Relaxed structures: amorphous B44Ge36Si20 oxide

A learned potential made each cell by melting and quenching, and DFT then relaxed it at 0 K.

A cell of the glass, with its volume free (B16Ge13O64Si7), relaxed in r2SCAN+rVV10:
100
Lattice="11.3369 0 0 0 11.3369 0 0 0 11.3369" pbc="T T T"
B 9.643 10.035 0.108
Ge 4.955 6.096 0.304
Ge 2.107 4.645 0.394
O 8.337 10.065 0.455
O 1.259 8.423 0.6
B 9.021 6.503 0.685
O 10.706 10.708 0.755
Si 6.99 10.903 0.777
O 0.556 5.14 1.02
O 7.397 1.114 1.084
O 5.771 4.763 1.115
O 10.082 7.128 1.279
O 5.251 7.484 1.347
O 8.267 5.637 1.386
O 3.002 3.72 1.577
Si 7.138 4.711 2.03
B 1.346 8.553 1.955
O 7.673 3.214 2.084
O 6.203 10.353 2.113
B 7.276 1.916 2.18
Ge 11.304 6.275 2.21
O 1.566 9.786 2.529
B 4.986 7.139 2.649
O 1.146 7.454 2.757
O 4.011 6.202 2.896
Ge 3.429 4.573 3.049
Ge 5.743 0.042 3.449
O 6.767 1.476 3.384
O 4.099 0.693 3.478
O 6.862 5.289 3.53
O 10.506 5.565 3.599
O 10.398 9.266 3.583
O 1.844 4.919 3.736
O 5.742 7.651 3.661
O 4.472 3.522 3.935
Ge 0.556 10.115 3.917
O 8.334 7.402 4.114
O 0.279 0.492 4.168
Si 6.891 6.692 4.33
Ge 3.872 2.012 4.613
Ge 9.156 8.806 4.717
O 8.082 10.2 4.794
O 2.154 2.246 4.863
B 10.748 5.576 4.929
B 1.826 5.338 5.032
O 5.736 10.497 4.955
B 6.858 9.851 5.338
Si 0.867 1.42 5.373
O 1.339 9.502 5.362
O 0.626 5.726 5.561
O 2.97 5.321 5.77
O 9.672 5.417 5.783
O 11.077 2.502 5.915
O 6.452 6.51 5.9
O 4.766 1.745 6.075
O 9.967 8.408 6.223
O 6.849 8.797 6.182
O 1.222 0.458 6.637
B 6.2 7.671 6.603
Si 1.289 10.174 6.841
B 5.38 2.673 6.91
O 4.808 3.927 7.081
O 9.429 0.652 7.157
Si 3.395 4.668 7.199
B 10.055 9.319 7.265
Ge 10.21 2.132 7.4
O 6.541 2.378 7.508
Ge 9.89 5.295 7.492
O 2.253 3.576 7.609
O 5.38 7.798 7.659
O 11.301 9.716 7.669
O 2.598 9.763 7.662
O 9.141 3.613 7.789
O 8.913 9.822 7.808
B 8.523 11.133 7.819
O 7.352 0.183 8.297
O 3.387 5.836 8.318
O 0.032 5.141 8.422
O 8.843 6.362 8.37
B 6.866 1.526 8.648
O 11.299 2.287 8.757
Ge 1.009 3.701 8.808
Ge 4.437 7.088 8.915
B 8.393 3.452 9.083
Si 3.037 9.851 9.226
O 8.001 2.237 9.365
O 4.158 10.96 9.403
O 5.726 1.366 9.504
B 8.608 5.91 9.667
O 3.506 8.354 9.663
B 5.313 0.152 9.925
O 8.335 4.563 9.864
O 1.715 10.363 10.047
O 5.602 6.421 10.052
O 1.731 3.646 10.371
O 10.192 9.259 10.405
O 8.758 6.758 10.695
O 5.96 10.759 10.895
Ge 0.467 9.717 11.046
O 3.235 5.918 11.299

A cell of the glass, with its volume free (B16Ge13O64Si7), relaxed in r2SCAN+rVV10:
100
Lattice="11.0831 0 0 0 11.0831 0 0 0 11.0831" pbc="T T T"
B 10.392 1.929 0.112
B 5.919 4.978 0.166
O 9.122 2.42 0.348
O 2.291 4.145 0.57
O 6.712 6.021 0.56
O 10.675 0.689 0.674
O 6.045 9.221 0.772
Ge 9.099 4.059 0.919
O 2.046 9.772 0.924
Ge 2.713 0.29 1.224
O 10.731 4.605 1.304
O 4.522 3.503 1.943
O 4.248 0.472 2.039
Ge 3.008 4.424 2.136
O 8.031 4.294 2.249
O 1.676 1.163 2.302
O 2.972 6.166 2.304
Ge 11.069 0.723 2.398
O 6.716 1.44 2.514
Ge 5.732 8.913 2.474
Ge 5.029 1.949 2.603
O 4.034 8.752 2.824
O 6.646 7.507 3.027
B 7.125 0.318 3.22
O 10.311 2.111 3.174
O 1.255 8.162 3.32
O 6.399 10.25 3.349
Ge 2.897 7.533 3.395
O 10.752 10.389 3.38
O 2.333 3.709 3.573
Si 8.273 4.552 3.822
B 6.281 6.468 3.826
O 8.312 0.346 3.908
O 9.755 5.134 4.066
O 4.961 6.222 4.157
O 4.874 2.283 4.308
O 7.193 5.611 4.345
Ge 9.126 1.786 4.441
Ge 0.746 9.443 4.408
O 8.059 3.157 4.627
O 2.104 10.511 4.689
B 1.839 4.027 4.793
O 1.094 5.176 5.026
O 2.96 7.482 5.184
Si 10.603 5.242 5.434
O 4.133 0.145 5.603
Si 5.076 1.439 5.646
O 2.027 3.132 5.808
Ge 4.301 6.53 5.761
B 2.834 10.837 5.778
O 6.593 0.892 5.917
O 10.033 1.587 5.941
O 0.11 8.945 5.96
O 10.157 6.573 6.202
O 10.254 3.941 6.335
O 3.781 5.073 6.541
B 10.626 2.64 6.59
O 5.564 7.347 6.608
O 4.772 2.437 6.894
Si 10.471 7.936 7.017
B 7.252 1.001 7.117
B 1.677 3.195 7.147
O 2.364 10.745 7.063
B 5.437 8.574 7.213
O 6.534 9.353 7.224
O 8.247 0.136 7.463
O 0.572 2.46 7.494
O 9.118 8.671 7.541
O 4.207 8.986 7.657
B 3.19 5.029 7.783
B 5.649 2.617 7.911
Si 7.94 9.703 7.929
O 6.878 1.994 7.993
O 2.336 3.986 8.062
O 0.249 7.482 8.319
Si 3.297 10.185 8.261
O 3.345 6.1 8.643
O 4.304 0.234 8.911
O 5.295 3.406 8.969
O 2.299 9.597 9.364
B 0.516 6.915 9.548
O 5.79 7.551 9.481
O 7.614 9.752 9.525
O 0.497 5.543 9.716
Ge 4.309 6.714 9.962
B 4.153 0.962 10.065
B 5.638 2.917 10.217
O 0.249 2.682 10.521
Ge 6.889 8.521 10.507
O 5.207 1.687 10.594
O 0.87 7.751 10.595
O 2.952 0.958 10.708
O 8.751 5.205 10.716
Si 2.124 8.763 10.735
O 8.304 7.528 10.84
O 4.632 5.288 10.914
O 3.452 7.848 10.94
Ge 0.696 4.339 10.994
O 6.377 3.706 11.066
B 7.96 6.238 11.078

A cell of the glass, with its volume free (B16Ge13O64Si7), relaxed in r2SCAN+rVV10:
100
Lattice="11.3902 0 0 0 11.3902 0 0 0 11.3902" pbc="T T T"
Ge 9.779 5.559 0.04
O 1.926 1.044 0.13
O 4.003 2.279 0.07
O 1.143 3.868 0.16
O 6.491 5.478 0.243
Ge 0.64 2.198 0.358
O 8.814 6.984 0.4
Ge 4.696 8.782 0.704
Si 2.313 4.677 0.956
O 3.496 7.558 1.027
Ge 7.237 6.801 1.119
O 6.291 8.262 1.274
O 1.755 6.073 1.519
O 4.383 10.31 1.528
O 10.197 4.891 1.588
B 2.259 7.347 1.576
O 11.313 2.138 1.947
O 1.465 8.326 2.092
O 2.758 3.716 2.202
O 5.093 4.064 2.188
Ge 10.496 3.54 2.637
B 3.994 3.378 2.676
O 7.365 6.004 2.694
Ge 5.89 5.215 3.211
Ge 3.913 10.346 3.239
O 9.042 2.848 3.292
O 6.695 1.655 3.546
O 4.749 6.515 3.479
O 2.201 10.609 3.495
O 4.115 2.41 3.632
Ge 1.213 9.149 3.597
O 10.961 9.68 3.643
O 8.871 11.246 3.629
O 4.102 8.693 3.756
O 0.007 4.348 3.887
Ge 8.332 1.462 4.066
B 5.018 7.726 4.05
O 4.821 0.004 4.248
Si 5.299 1.547 4.35
O 8.69 8.607 4.376
Si 9.571 9.981 4.394
O 6.063 4.353 4.701
O 6.038 8.001 4.91
O 1.627 8.096 4.94
O 1.186 2.467 5.252
Si 0.335 3.857 5.383
Ge 7.658 7.789 5.514
O 8.446 1.689 5.816
B 2.66 8.291 5.827
O 5.521 1.939 5.9
O 7.901 6.08 5.864
O 9.765 10.432 5.941
B 2.232 2.033 6.004
O 2.507 0.715 6.156
O 10.366 3.443 6.162
O 1.056 5.044 6.199
Ge 6.487 5.085 6.224
O 3.409 7.188 6.194
O 2.972 9.516 6.35
O 6.661 10.533 6.51
O 3.001 2.991 6.614
B 10.822 11.043 6.558
O 0.577 10.342 6.709
Si 9.656 2.146 6.802
Si 2.124 10.752 6.944
O 10.748 0.949 6.974
B 6.255 2.384 6.973
O 5.317 6.056 7.062
O 7.844 8.475 7.121
O 6.717 3.659 7.183
B 4.375 7.039 7.166
B 1.498 5.412 7.431
B 7.333 9.686 7.41
B 3.069 3.6 7.815
Si 6.164 11.315 7.898
O 6.483 1.497 8.001
O 2.653 4.895 7.994
O 4.629 11.023 8.201
O 9.131 2.486 8.295
O 0.793 6.269 8.264
O 4.351 7.872 8.258
O 2.336 10.971 8.547
O 7.192 10.259 8.681
O 3.523 2.893 8.895
O 11.255 4.25 8.916
B 3.584 11.189 9.059
B 0.073 5.591 9.213
B 4.949 7.844 9.485
Ge 10.018 3.198 9.598
O 5.597 4.448 9.738
O 5.819 6.857 9.862
O 3.813 0.234 10.325
Ge 4.195 3.624 10.345
O 4.654 8.885 10.341
B 5.953 5.605 10.393
O 11.015 6.204 10.355
O 10.802 1.93 10.524
O 8.976 4.247 10.546
B 3.228 1.182 11.1
O 3.447 4.95 11.212

A cell of the glass, with its volume free (B16Ge13O64Si7), relaxed in r2SCAN+rVV10:
100
Lattice="11.4595 0 0 0 11.4595 0 0 0 11.4595" pbc="T T T"
B 4.624 4.386 0.057
B 5.213 0.373 0.168
O 1.069 2.592 0.209
O 6.562 0.286 0.342
O 10.853 11.287 0.414
O 2.992 8.516 0.521
Ge 2.826 10.253 0.459
O 6.732 8.87 0.813
Ge 7.579 10.412 0.807
O 4.377 10.965 0.836
O 10.466 4.072 1.033
O 4.712 5.365 0.989
Si 0.284 3.188 1.498
O 6.712 6.613 1.541
B 7.336 7.833 1.491
O 11.004 8.89 1.493
O 2.146 6.276 1.646
B 5.354 6.41 1.568
Si 0.026 10.437 1.645
O 1.628 10.692 1.622
B 9.869 5.033 1.803
O 10.423 6.289 1.78
Si 3.012 7.616 1.861
O 8.562 8.046 2.049
O 1.345 4.146 2.236
O 4.566 7.308 2.239
Si 10.128 7.795 2.323
O 8.209 10.746 2.412
O 11.204 2.083 2.542
B 1.526 5.457 2.547
O 8.813 4.647 2.586
O 2.362 8.432 3.108
O 11.08 11.009 3.104
O 6.239 0.781 3.691
Si 11.407 1.008 3.728
B 8.209 5.068 3.716
O 1.116 5.871 3.774
O 10.595 7.964 3.872
Ge 7.252 10.826 3.866
B 4.949 0.735 4.129
O 4.215 1.87 4.079
O 6.13 9.474 4.16
O 1.467 1.117 4.262
O 8.343 6.333 4.313
B 2.661 8.454 4.444
B 4.823 9.738 4.499
O 7.432 4.246 4.553
O 4.333 11.024 4.564
Ge 0.372 7.093 4.739
O 3.94 8.742 4.838
Ge 2.718 2.08 4.949
O 2.537 3.816 4.868
O 10.386 1.181 4.978
O 8.36 10.886 5.188
O 1.682 8.12 5.352
O 4.049 5.533 5.459
Ge 7.489 5.612 5.726
B 3.113 4.6 5.833
Si 9.488 0.274 5.971
O 11.154 6.084 5.974
B 4.724 6.358 6.328
O 6.094 6.4 6.371
O 2.897 1.638 6.638
O 6.085 0.701 6.759
O 10.301 10.618 6.831
O 8.846 1.312 7.063
O 8.561 5.359 7.083
O 2.843 4.412 7.174
O 4.005 7.122 7.196
O 5.162 9.186 7.226
Ge 10.16 5.977 7.39
B 4.045 8.424 7.564
Ge 5.487 10.808 7.756
Ge 3.123 2.83 7.896
O 1.231 11.214 7.907
Ge 7.413 1 7.976
O 10.088 7.587 8.094
O 2.971 8.895 8.272
O 4.784 2.955 8.407
Ge 11.091 10.675 8.378
O 11.001 4.953 8.544
O 4.063 11.452 8.539
O 6.971 10.889 8.748
Ge 2.592 10.539 8.751
B 11.075 7.881 9.008
O 7.232 2.2 9.232
O 11.393 9.181 9.245
O 2.095 2.548 9.266
B 0.334 5.561 9.501
O 10.214 0.125 9.584
O 0.315 6.926 9.697
Ge 5.63 2.547 9.874
O 1.17 4.837 10.277
O 2.143 10.719 10.409
Si 1.943 3.461 10.607
O 4.728 1.346 10.806
O 5.778 3.931 10.928
B 9.973 11.078 10.856
O 8.817 10.373 11.056
O 3.405 3.864 11.173

A cell of the glass, with its volume free (B16Ge13O64Si7), relaxed in r2SCAN+rVV10:
100
Lattice="11.2768 0 0 0 11.2768 0 0 0 11.2768" pbc="T T T"
O 8.978 1.302 0.192
O 5.67 5.648 0.203
Ge 4.297 1.046 0.395
Ge 9.072 3.02 0.37
O 7.439 3.635 0.508
B 1.254 4.386 0.646
B 11.007 6.29 0.739
O 0.565 9.904 0.785
B 9.289 7.921 0.923
Si 1.449 1.809 1.108
O 2.77 0.892 1.202
O 0.806 5.571 1.199
O 8.024 7.85 1.404
O 1.707 3.376 1.469
O 10.36 7.23 1.51
B 5.63 5.348 1.55
O 5.433 1.115 1.72
O 10.118 3.478 1.688
O 4.795 4.352 1.963
O 0.367 1.118 2.093
O 9.265 10.594 2.134
Ge 11.057 10.762 2.093
O 6.398 6.013 2.47
Si 7.227 7.403 2.723
O 6.104 8.507 3.143
Si 5.089 1.157 3.312
Si 10.076 3.386 3.33
O 3.459 7.469 3.413
B 9.424 10.501 3.525
O 3.945 2.267 3.62
Ge 4.177 3.972 3.556
O 9.138 2.115 3.66
O 2.633 4.759 3.697
O 9.477 4.795 3.819
O 10.791 10.296 3.816
O 8.307 7.133 3.902
O 4.532 11.022 3.881
O 0.257 3.225 4.046
O 6.427 1.588 4.101
Ge 4.908 7.999 4.339
Ge 2.475 6.373 4.386
O 8.431 10.785 4.407
Ge 8.023 1.203 4.622
Si 8.676 5.819 4.77
O 5.064 4.552 4.928
O 0.824 6.036 4.877
B 6.062 5.468 5.11
B 4.175 10.564 5.117
O 7.339 5.013 5.231
O 5.842 6.817 5.229
Ge 0.82 4.283 5.326
O 4.461 9.27 5.456
O 3.301 6.739 5.885
O 3.532 0.097 6.022
O 9.49 6.219 6.104
O 2.235 3.677 6.222
O 8.091 1.657 6.297
O 10.821 4.266 6.533
B 10.145 5.376 6.959
O 9.413 11.088 7.107
B 8.726 1.002 7.307
B 3.033 11.106 7.271
O 0.093 0.983 7.427
B 2.842 4.032 7.423
O 1.199 7.74 7.4
O 0.153 9.839 7.415
B 10.759 11.022 7.365
Ge 2.695 6.859 7.517
O 3.808 3.2 7.948
O 3.155 9.892 7.892
O 2.394 0.808 7.968
B 1.215 1.468 8.022
O 2.57 5.221 8.081
B 0.676 8.79 8.104
B 4.196 9.05 8.201
O 10.111 5.634 8.29
O 3.965 7.713 8.367
O 5.453 9.552 8.433
O 5.486 1.221 8.567
O 8.582 1.528 8.568
O 1.15 2.684 8.684
Si 4.848 2.659 9.054
O 6.017 3.784 9.228
Ge 5.769 10.962 9.4
O 0.681 8.687 9.487
Si 9.605 5.264 9.744
O 10.32 10.914 9.756
Ge 8.797 0.47 9.948
O 8.028 5.665 9.872
B 1.083 2.903 10.019
O 7.388 10.73 9.995
O 9.749 3.687 10.168
Ge 6.75 4.68 10.522
O 4.201 2.408 10.553
O 1.222 4.165 10.559
Ge 10.922 9.511 10.603
O 4.645 10.889 10.745
O 0.897 1.812 10.847
O 10.504 6.111 10.764
O 9.469 8.689 11.085
